Relaxed structures from a DFT study of these cases:
- the reaction tBuCOOH → C5H9O2* + H* (by C-H scission; tBuCOOH = pivalic acid) on bare Cu(111)
- the reaction tBuCOOH → O2CtBu* + H* (by O-H scission; tBuCOOH = pivalic acid) on bare Cu(111)
- pivalic acid adsorbed on bare Cu(111)

They can include metastable forms and reference structures, such as a clean host or a free molecule. Learned potentials proposed many of the starting structures, and made any amorphous part.

A slab (C5Cu64H10O2), relaxed in r2SCAN+rVV10 with the first 32 atoms held:
81
Lattice="10.07 0 0 -5.035 8.7209 0 0 0 25" pbc="T T F"
Cu 0 1.454 6
Cu 2.518 1.454 6
Cu 5.035 1.454 6
Cu 7.552 1.454 6
Cu -1.259 3.634 6
Cu 1.259 3.634 6
Cu 3.776 3.634 6
Cu 6.294 3.634 6
Cu -2.518 5.814 6
Cu 0 5.814 6
Cu 2.518 5.814 6
Cu 5.035 5.814 6
Cu -3.776 7.994 6
Cu -1.259 7.994 6
Cu 1.259 7.994 6
Cu 3.776 7.994 6
Cu 1.259 0.727 8.056
Cu 3.776 0.727 8.056
Cu 6.294 0.727 8.056
Cu 8.811 0.727 8.056
Cu 0 2.907 8.056
Cu 2.518 2.907 8.056
Cu 5.035 2.907 8.056
Cu 7.552 2.907 8.056
Cu -1.259 5.087 8.056
Cu 1.259 5.087 8.056
Cu 3.776 5.087 8.056
Cu 6.294 5.087 8.056
Cu -2.518 7.267 8.056
Cu 0 7.267 8.056
Cu 2.518 7.267 8.056
Cu 5.035 7.267 8.056
Cu 2.506 0.005 10.097
Cu 5.026 0.005 10.096
Cu 7.55 0.006 10.09
Cu 10.063 0.006 10.098
Cu 1.25 2.183 10.094
Cu 3.767 2.185 10.101
Cu 6.286 2.184 10.1
Cu 8.806 2.184 10.096
Cu -0.008 4.378 10.124
Cu 2.511 4.361 10.09
Cu 5.026 4.364 10.102
Cu 7.545 4.363 10.099
Cu -1.257 6.539 10.126
Cu 1.239 6.538 10.118
Cu 3.772 6.548 10.091
Cu 6.284 6.548 10.095
Cu -0.008 1.458 12.137
Cu 2.505 1.461 12.146
Cu 5.025 1.464 12.139
Cu 7.545 1.459 12.141
Cu -1.278 3.621 12.129
Cu 1.264 3.624 12.126
Cu 3.765 3.637 12.146
Cu 6.279 3.634 12.14
Cu -2.555 5.812 12.118
Cu 2.533 5.811 12.107
Cu 5.024 5.82 12.142
Cu -3.789 8 12.139
Cu -1.28 8.025 12.12
Cu 1.264 8.023 12.105
Cu 3.769 8 12.134
Cu -0.003 5.804 12.229
H 1.701 4.866 14.334
O -0.149 6.259 14.256
H 1.798 8.673 15.039
O 1.703 5.39 15.17
C 0.693 6.243 15.151
H -0.713 8.587 15.322
H 2.84 7.638 16.03
C 1.896 8.182 16.012
C 0.702 7.246 16.282
C -0.599 8.045 16.263
H -1.468 7.396 16.382
H 6.953 0.237 16.78
H 4.446 0.048 17.079
H 1.817 5.961 17.644
C 0.886 6.526 17.622
H 0.059 5.841 17.817
H 0.91 7.267 18.424

A slab (C5Cu64H10O2), relaxed in r2SCAN+rVV10 with the first 32 atoms held:
81
Lattice="10.07 0 0 -5.035 8.7209 0 0 0 25" pbc="T T F"
Cu 0 1.454 6
Cu 2.518 1.454 6
Cu 5.035 1.454 6
Cu 7.552 1.454 6
Cu -1.259 3.634 6
Cu 1.259 3.634 6
Cu 3.776 3.634 6
Cu 6.294 3.634 6
Cu -2.518 5.814 6
Cu 0 5.814 6
Cu 2.518 5.814 6
Cu 5.035 5.814 6
Cu -3.776 7.994 6
Cu -1.259 7.994 6
Cu 1.259 7.994 6
Cu 3.776 7.994 6
Cu 1.259 0.727 8.056
Cu 3.776 0.727 8.056
Cu 6.294 0.727 8.056
Cu 8.811 0.727 8.056
Cu 0 2.907 8.056
Cu 2.518 2.907 8.056
Cu 5.035 2.907 8.056
Cu 7.552 2.907 8.056
Cu -1.259 5.087 8.056
Cu 1.259 5.087 8.056
Cu 3.776 5.087 8.056
Cu 6.294 5.087 8.056
Cu -2.518 7.267 8.056
Cu 0 7.267 8.056
Cu 2.518 7.267 8.056
Cu 5.035 7.267 8.056
Cu 2.505 0.006 10.091
Cu 5.03 0.007 10.089
Cu 7.548 0.004 10.094
Cu 10.061 0.004 10.099
Cu 1.25 2.183 10.096
Cu 3.77 2.184 10.102
Cu 6.286 2.182 10.101
Cu 8.804 2.181 10.096
Cu -0.008 4.378 10.128
Cu 2.511 4.366 10.1
Cu 5.027 4.364 10.099
Cu 7.544 4.363 10.096
Cu -1.255 6.538 10.119
Cu 1.238 6.536 10.126
Cu 3.767 6.547 10.096
Cu 6.282 6.549 10.091
Cu -0.009 1.455 12.137
Cu 2.507 1.458 12.141
Cu 5.028 1.458 12.145
Cu 7.543 1.454 12.145
Cu -1.285 3.616 12.119
Cu 1.266 3.621 12.121
Cu 3.772 3.636 12.14
Cu 6.279 3.635 12.139
Cu -2.556 5.819 12.106
Cu 2.527 5.819 12.131
Cu 5.024 5.819 12.139
Cu -3.786 8 12.137
Cu -1.275 8.027 12.104
Cu 1.256 8.019 12.123
Cu 3.77 7.998 12.141
Cu -0.004 5.833 12.241
O -0.339 5.545 14.279
H 0.019 7.841 14.303
H -3.372 6.135 15.165
C -0.694 6.314 15.169
O -0.421 7.607 15.157
H -2.074 3.967 15.44
C -2.942 6.475 16.112
H -2.909 7.564 16.102
C -1.542 5.871 16.341
C -1.628 4.347 16.36
H -0.641 3.893 16.465
H 6.47 6.15 16.921
H -2.247 4.031 17.201
C -0.948 6.404 17.649
H -0.903 7.492 17.651
H 0.059 6.015 17.812
H -1.575 6.081 18.482

A slab (C5Cu64H10O2), relaxed in r2SCAN+rVV10 with the first 32 atoms held:
81
Lattice="10.07 0 0 -5.035 8.7209 0 0 0 25" pbc="T T F"
Cu 0 1.454 6
Cu 2.518 1.454 6
Cu 5.035 1.454 6
Cu 7.552 1.454 6
Cu -1.259 3.634 6
Cu 1.259 3.634 6
Cu 3.776 3.634 6
Cu 6.294 3.634 6
Cu -2.518 5.814 6
Cu 0 5.814 6
Cu 2.518 5.814 6
Cu 5.035 5.814 6
Cu -3.776 7.994 6
Cu -1.259 7.994 6
Cu 1.259 7.994 6
Cu 3.776 7.994 6
Cu 1.259 0.727 8.056
Cu 3.776 0.727 8.056
Cu 6.294 0.727 8.056
Cu 8.811 0.727 8.056
Cu 0 2.907 8.056
Cu 2.518 2.907 8.056
Cu 5.035 2.907 8.056
Cu 7.552 2.907 8.056
Cu -1.259 5.087 8.056
Cu 1.259 5.087 8.056
Cu 3.776 5.087 8.056
Cu 6.294 5.087 8.056
Cu -2.518 7.267 8.056
Cu 0 7.267 8.056
Cu 2.518 7.267 8.056
Cu 5.035 7.267 8.056
Cu 5.017 0 10.123
Cu 7.548 0.008 10.093
Cu 10.063 0.005 10.097
Cu 1.247 2.184 10.093
Cu 3.767 2.185 10.099
Cu 6.288 2.185 10.097
Cu 8.804 2.186 10.099
Cu -0.01 4.359 10.088
Cu 2.508 4.365 10.099
Cu 5.028 4.366 10.101
Cu 7.545 4.363 10.093
Cu 1.251 6.544 10.093
Cu 3.769 6.545 10.101
Cu 6.284 6.545 10.098
Cu -1.268 6.56 10.118
Cu -2.514 8.718 10.129
Cu -0.014 1.461 12.137
Cu 2.493 1.48 12.121
Cu 5.035 1.487 12.12
Cu 7.545 1.461 12.137
Cu -1.272 3.64 12.141
Cu 1.246 3.638 12.137
Cu 3.763 3.648 12.136
Cu 6.286 3.642 12.146
Cu -2.537 5.804 12.125
Cu -0.001 5.795 12.105
Cu 2.51 5.817 12.138
Cu 5.023 5.818 12.142
Cu -3.805 7.994 12.133
Cu 1.279 7.994 12.108
Cu 3.768 8.001 12.142
Cu -1.277 7.987 12.235
H -1.272 6.04 14.335
O -0.88 8.322 14.262
C -0.492 7.561 15.145
H 2.198 7.557 15.088
O -0.791 6.273 15.164
H 6.092 1.096 15.266
H 1.659 6.211 16.107
C 1.766 7.295 16.058
C 5.638 0.794 16.212
H 4.686 1.319 16.31
C 0.415 8.003 16.274
H 2.46 7.617 16.837
H 6.295 1.108 17.025
C -0.194 7.58 17.617
H -0.325 6.5 17.67
H -1.163 8.058 17.777
H 0.475 7.889 18.422

A slab (C5Cu64H10O2), relaxed in r2SCAN+rVV10 with the first 32 atoms held:
81
Lattice="10.07 0 0 -5.035 8.7209 0 0 0 25" pbc="T T F"
Cu 0 1.454 6
Cu 2.518 1.454 6
Cu 5.035 1.454 6
Cu 7.552 1.454 6
Cu -1.259 3.634 6
Cu 1.259 3.634 6
Cu 3.776 3.634 6
Cu 6.294 3.634 6
Cu -2.518 5.814 6
Cu 0 5.814 6
Cu 2.518 5.814 6
Cu 5.035 5.814 6
Cu -3.776 7.994 6
Cu -1.259 7.994 6
Cu 1.259 7.994 6
Cu 3.776 7.994 6
Cu 1.259 0.727 8.056
Cu 3.776 0.727 8.056
Cu 6.294 0.727 8.056
Cu 8.811 0.727 8.056
Cu 0 2.907 8.056
Cu 2.518 2.907 8.056
Cu 5.035 2.907 8.056
Cu 7.552 2.907 8.056
Cu -1.259 5.087 8.056
Cu 1.259 5.087 8.056
Cu 3.776 5.087 8.056
Cu 6.294 5.087 8.056
Cu -2.518 7.267 8.056
Cu 0 7.267 8.056
Cu 2.518 7.267 8.056
Cu 5.035 7.267 8.056
Cu 2.508 0.002 10.096
Cu 5.027 0.004 10.102
Cu 7.544 0.004 10.102
Cu 10.063 0.003 10.095
Cu 1.251 2.198 10.127
Cu 3.769 2.185 10.098
Cu 6.285 2.186 10.101
Cu 8.802 2.186 10.098
Cu 0.003 4.358 10.124
Cu 2.498 4.358 10.121
Cu 5.029 4.368 10.093
Cu 7.544 4.368 10.095
Cu -1.27 6.546 10.092
Cu 1.25 6.548 10.089
Cu 3.772 6.547 10.092
Cu 6.286 6.545 10.098
Cu -0.029 1.439 12.117
Cu 2.526 1.437 12.119
Cu 5.03 1.457 12.141
Cu 7.536 1.457 12.14
Cu -1.292 3.641 12.126
Cu 3.792 3.641 12.119
Cu 6.284 3.642 12.142
Cu -2.528 5.821 12.137
Cu -0.017 5.844 12.118
Cu 2.512 5.845 12.113
Cu 5.025 5.822 12.135
Cu -3.787 7.997 12.135
Cu -1.269 7.998 12.143
Cu 1.248 8 12.146
Cu 3.766 7.999 12.143
Cu 1.245 3.657 12.233
H 1.235 5.633 14.229
O 1.355 3.304 14.255
C 1.437 4.037 15.237
O 1.35 5.352 15.173
H 2.686 1.709 15.956
H 0.945 1.498 16.132
C 1.822 1.98 16.566
C 1.647 3.495 16.634
H 3.781 3.944 16.617
H -0.495 3.424 17.038
C 2.901 4.155 17.228
H 2.782 5.235 17.303
C 0.41 3.858 17.47
H 0.28 4.938 17.535
H 1.971 1.59 17.574
H 3.075 3.752 18.227
H 0.532 3.459 18.479

A slab (C5Cu64H10O2), relaxed in r2SCAN+rVV10 with the first 32 atoms held:
81
Lattice="10.07 0 0 -5.035 8.7209 0 0 0 25" pbc="T T F"
Cu 0 1.454 6
Cu 2.518 1.454 6
Cu 5.035 1.454 6
Cu 7.552 1.454 6
Cu -1.259 3.634 6
Cu 1.259 3.634 6
Cu 3.776 3.634 6
Cu 6.294 3.634 6
Cu -2.518 5.814 6
Cu 0 5.814 6
Cu 2.518 5.814 6
Cu 5.035 5.814 6
Cu -3.776 7.994 6
Cu -1.259 7.994 6
Cu 1.259 7.994 6
Cu 3.776 7.994 6
Cu 1.259 0.727 8.056
Cu 3.776 0.727 8.056
Cu 6.294 0.727 8.056
Cu 8.811 0.727 8.056
Cu 0 2.907 8.056
Cu 2.518 2.907 8.056
Cu 5.035 2.907 8.056
Cu 7.552 2.907 8.056
Cu -1.259 5.087 8.056
Cu 1.259 5.087 8.056
Cu 3.776 5.087 8.056
Cu 6.294 5.087 8.056
Cu -2.518 7.267 8.056
Cu 0 7.267 8.056
Cu 2.518 7.267 8.056
Cu 5.035 7.267 8.056
Cu 2.509 0.003 10.095
Cu 5.028 0.004 10.102
Cu 7.545 0.003 10.101
Cu 10.063 0.002 10.097
Cu 1.251 2.197 10.127
Cu 3.77 2.186 10.099
Cu 6.286 2.186 10.1
Cu 8.804 2.184 10.096
Cu 0.004 4.358 10.119
Cu 2.499 4.358 10.125
Cu 5.028 4.368 10.096
Cu 7.542 4.369 10.091
Cu -1.27 6.547 10.091
Cu 1.253 6.549 10.09
Cu 3.771 6.546 10.095
Cu 6.284 6.545 10.098
Cu -0.026 1.438 12.12
Cu 2.528 1.439 12.119
Cu 5.032 1.457 12.14
Cu 7.538 1.456 12.138
Cu -1.295 3.64 12.107
Cu 3.789 3.64 12.127
Cu 6.284 3.641 12.14
Cu -2.528 5.822 12.134
Cu -0.015 5.846 12.107
Cu 2.514 5.841 12.126
Cu 5.026 5.822 12.137
Cu -3.785 7.997 12.137
Cu -1.268 7.999 12.141
Cu 1.251 8 12.146
Cu 3.766 7.998 12.146
Cu 1.26 3.654 12.232
O 0.99 3.314 14.268
H 1.181 5.623 14.339
H 8.021 3.481 14.931
C 0.549 4.039 15.157
O 0.731 5.348 15.173
H -0.514 1.535 15.397
H -1.874 4.998 15.83
C -1.763 3.915 15.895
C -0.209 1.994 16.34
C -0.323 3.514 16.276
H 0.815 1.681 16.55
H 7.62 3.533 16.652
H -0.856 1.618 17.134
C 0.067 4.155 17.61
H -0.035 5.238 17.576
H 1.097 3.911 17.877
H -0.587 3.769 18.395

A slab (C5Cu64H10O2), relaxed in r2SCAN+rVV10 with the first 32 atoms held:
81
Lattice="10.07 0 0 -5.035 8.7209 0 0 0 25" pbc="T T F"
Cu 0 1.454 6
Cu 2.518 1.454 6
Cu 5.035 1.454 6
Cu 7.552 1.454 6
Cu -1.259 3.634 6
Cu 1.259 3.634 6
Cu 3.776 3.634 6
Cu 6.294 3.634 6
Cu -2.518 5.814 6
Cu 0 5.814 6
Cu 2.518 5.814 6
Cu 5.035 5.814 6
Cu -3.776 7.994 6
Cu -1.259 7.994 6
Cu 1.259 7.994 6
Cu 3.776 7.994 6
Cu 1.259 0.727 8.056
Cu 3.776 0.727 8.056
Cu 6.294 0.727 8.056
Cu 8.811 0.727 8.056
Cu 0 2.907 8.056
Cu 2.518 2.907 8.056
Cu 5.035 2.907 8.056
Cu 7.552 2.907 8.056
Cu -1.259 5.087 8.056
Cu 1.259 5.087 8.056
Cu 3.776 5.087 8.056
Cu 6.294 5.087 8.056
Cu -2.518 7.267 8.056
Cu 0 7.267 8.056
Cu 2.518 7.267 8.056
Cu 5.035 7.267 8.056
Cu 2.511 0.003 10.089
Cu 5.031 0.022 10.113
Cu 7.549 0.004 10.091
Cu 10.063 0.006 10.095
Cu -1.266 2.211 10.122
Cu 1.25 2.2 10.117
Cu 3.767 2.183 10.087
Cu 6.292 2.185 10.09
Cu -0.017 4.348 10.142
Cu 2.518 4.349 10.132
Cu 5.035 4.367 10.09
Cu 7.536 4.353 10.125
Cu -3.773 6.539 10.104
Cu -1.267 6.538 10.087
Cu 1.25 6.539 10.08
Cu 3.772 6.544 10.083
Cu -0.014 1.444 12.113
Cu 2.505 1.431 12.107
Cu 7.549 1.425 12.107
Cu -2.527 5.838 12.137
Cu 2.521 5.841 12.105
Cu 5.022 5.84 12.116
Cu 0.002 5.857 12.093
Cu -3.784 7.997 12.135
Cu -1.267 8.005 12.126
Cu 1.255 7.998 12.131
Cu 3.769 7.994 12.135
Cu 5.025 1.446 12.183
Cu 1.269 3.634 12.198
Cu 3.789 3.636 12.163
Cu 6.261 3.623 12.176
Cu -1.32 3.661 12.277
H 5.007 2.889 13.13
C -1.891 4.108 14.175
H -2.087 5.179 14.326
H -0.319 1.756 14.403
H 7.238 3.6 14.425
O 1.365 3.727 14.355
H 1.296 5.969 14.736
C 0.437 4.308 14.911
O 0.492 5.617 15.162
C -0.726 2.158 15.338
C -0.876 3.672 15.28
H 8.366 1.7 15.501
H -0.056 1.857 16.146
C -1.375 4.196 16.636
H -1.511 5.276 16.62
H 7.735 3.728 16.862
H -0.675 3.944 17.437
